Monoclinic As2InSe4Cl from first principles

As2InSe4Cl was derived from Bi2InSe4Cl (C2/m; itself a constructed crystal) by replacing Bi by As.

Structure relaxed by PBEsol in the program VASP. Also run on that structure: the hybrid HSE06 (VASP). Relaxed separately: the machine-learned potential PET-OMat-S.

Computing times, on virtual CPUs of a shared AMD EPYC server
Method | k-points | One run
PBEsol (VASP) | 6×6×6 | 3.3 min on 1 CPU
r2SCAN (VASP) | 6×6×6 | 2.4 min on 4 CPUs
r2SCAN0 (VASP) | 3×3×3 | 3.1 min on 12 CPUs
HSE06 (VASP) | 3×3×3 | 2 min on 12 CPUs
PET-OMat-S | n/a | under 1 s on 1 CPU
One run is the wall time to compute the 8-atom cell from scratch, at fixed geometry with those k-points, plus any analysis of its bands, orbitals and charges, which differs between methods.

A machine-learned potential finds that this structure, once disturbed, distorts and gains at least 40 meV per atom.

data_As2InSe4Cl
_symmetry_space_group_name_H-M 'C2/m'
_symmetry_Int_Tables_number 12
_cell_length_a 13.011
_cell_length_b 3.805
_cell_length_c 9.229
_cell_angle_alpha 90
_cell_angle_beta 122.42
_cell_angle_gamma 90
loop_
_atom_site_label
_atom_site_fract_x
_atom_site_fract_y
_atom_site_fract_z
Cl1 0 0.5 0.5
Se1 0.2023 0 0.3125
Se2 0.3786 0 0.0732
In1 0 0 0
As1 0.2026 0 0.766

Property | Method and value
Band gap (eV) | PBEsol gives 0.76, HSE06 gives 1.53
Formation energy (eV/atom) | PBEsol gives −0.287, PET-OMat-S gives −0.306
Volume per atom (Å³) | PBEsol gives 24.11, PET-OMat-S gives 26.08
Bulk modulus (GPa) | PBEsol gives 35
Harmonic-mean electron mass (m_e) | PBEsol gives 0.220
Harmonic-mean hole mass (m_e) | PBEsol gives 0.54

In PBEsol the gap is indirect; the valence edge is mainly Se p; the conduction edge is mainly As p and Se p. r2SCAN0 typically makes a semiconductor's gap 0.7 eV too wide. The hybrid r2SCAN0 in the program VASP disagrees on the band gap, giving 2.23 eV.

At 0 K, PBEsol finds it unstable, with imaginary vibration at the zone centre (down to 46i cm⁻¹).